Relaxed structures: In0.0625Ga0.9375As/In0.125Al0.0625Ga0.8125As0.75Sb0.25 on GaAs(001)

Each layer is strained to the substrate's lattice, and an alloy is one quasirandom cell.

Bulk In0.125Al0.0625Ga0.8125As0.75Sb0.25, strained in its (001) plane (1 Al, 12 As, 13 Ga, 2 In and 4 Sb atoms), relaxed in r2SCAN+rVV10:
32
Lattice="7.9917 0 0 0 7.9917 0 0 0 11.9482" pbc="T T T"
Ga 0.101 0.026 0.695
Al 0.132 3.98 0.696
Ga 3.893 0.121 0.778
Ga 3.884 3.888 0.805
Sb 5.995 0.023 2.25
As 1.99 0.031 2.26
As 1.974 3.967 2.283
Sb 6.018 3.98 2.272
Ga 1.999 1.998 3.703
Ga 2.009 5.994 3.681
Ga 5.983 1.987 3.905
Ga 5.96 6.012 3.872
As 0.064 1.931 5.149
As 3.922 2.012 5.236
As 0.044 6.062 5.159
As 3.931 5.973 5.251
Ga 0.122 0.023 6.61
Ga 3.874 0.006 6.64
In 0.02 3.975 6.708
Ga 3.94 3.979 6.73
Sb 6.009 0.081 8.096
As 1.983 0.022 8.18
As 5.898 3.869 8.193
As 2.061 3.991 8.283
Ga 1.966 6.026 9.61
Ga 2.005 1.987 9.682
In 6.097 5.912 9.731
Ga 5.971 2.036 9.798
As 0.041 2.012 11.168
As 3.943 2.006 11.198
As 0.173 5.991 11.258
Sb 3.895 6 11.29

A superlattice of the two layers (2 Al, 42 As, 42 Ga, 4 In and 6 Sb atoms), relaxed in r2SCAN:
96
Lattice="7.9917 0 0 0 7.9917 0 0 0 35.0354" pbc="T T T"
Ga 0.022 4.015 0.694
Ga 3.97 4.002 0.685
In 0.015 7.968 0.695
Ga 3.973 7.989 0.689
As 1.999 4.005 2.143
As 5.99 4.007 2.098
As 2.088 7.987 2.222
As 5.898 7.986 2.183
Ga 2.01 2.015 3.582
Ga 5.976 2.017 3.553
Ga 2.015 5.979 3.594
Ga 5.973 5.979 3.568
As 4 2.012 4.998
As 7.984 2 4.975
As 4 5.98 5.011
As 7.985 5.994 4.981
Ga 3.998 0.003 6.41
Ga 7.989 0.002 6.406
Ga 3.998 3.993 6.41
Ga 7.989 3.995 6.405
As 1.998 0.001 7.833
As 5.993 0.001 7.833
As 2.01 3.994 7.814
As 5.981 3.994 7.813
Ga 2.015 2.01 9.244
Ga 5.978 2.011 9.236
Ga 2.015 5.981 9.242
Ga 5.977 5.98 9.234
As 7.987 2.081 10.61
As 7.986 5.909 10.607
As 4.003 1.995 10.692
As 4.003 5.996 10.692
Ga 4.005 0.001 12.128
Ga 4.005 3.994 12.116
Ga 7.982 3.996 12.104
In 7.978 7.99 12.13
As 1.994 3.994 13.516
As 2.091 0 13.617
As 5.997 3.993 13.562
As 5.898 0 13.661
Ga 2.013 2.021 14.969
Ga 5.977 2.018 15.034
Ga 2.017 5.969 14.967
Ga 5.975 5.971 15.029
As 0.032 1.998 16.411
As 3.962 2.032 16.436
As 0.031 5.992 16.4
As 3.965 5.958 16.428
Al 0.091 4.001 17.825
Ga 0.077 7.985 17.837
Ga 3.904 7.984 17.794
Ga 3.931 4.002 17.882
As 1.993 4.009 19.34
As 2.017 7.978 19.323
Sb 6.011 4.003 19.415
Sb 5.959 7.986 19.353
Ga 2.024 1.999 20.736
Ga 2.009 5.991 20.791
Ga 5.957 1.973 20.989
Ga 5.961 6.02 21.013
As 0.074 1.93 22.193
As 3.909 2.013 22.328
As 0.052 6.066 22.275
As 3.923 5.972 22.368
Ga 0.129 0.043 23.694
Ga 3.869 0.012 23.739
In 0.023 3.957 23.796
Ga 3.937 3.975 23.835
Sb 6.014 0.087 25.184
As 1.978 0.031 25.273
As 5.902 3.868 25.294
As 2.058 3.989 25.387
Ga 1.967 6.037 26.704
Ga 2.005 1.983 26.783
In 6.102 5.918 26.83
Ga 5.973 2.031 26.898
As 0.045 2.012 28.267
As 3.941 1.985 28.297
As 0.18 5.992 28.359
Sb 3.893 6.024 28.394
Ga 0.104 0.03 29.744
Al 0.147 3.978 29.742
Ga 3.866 3.884 29.815
Ga 3.896 0.129 29.876
As 1.966 0.044 31.346
Sb 6.025 0.03 31.33
As 1.991 3.953 31.334
Sb 5.998 3.975 31.256
Ga 2.01 5.982 32.732
Ga 1.991 2.01 32.811
Ga 6.002 2.034 32.942
Ga 5.961 5.968 32.886
As 0.028 5.898 34.184
As 3.966 1.998 34.298
As 0.034 2.091 34.262
As 3.95 5.997 34.275
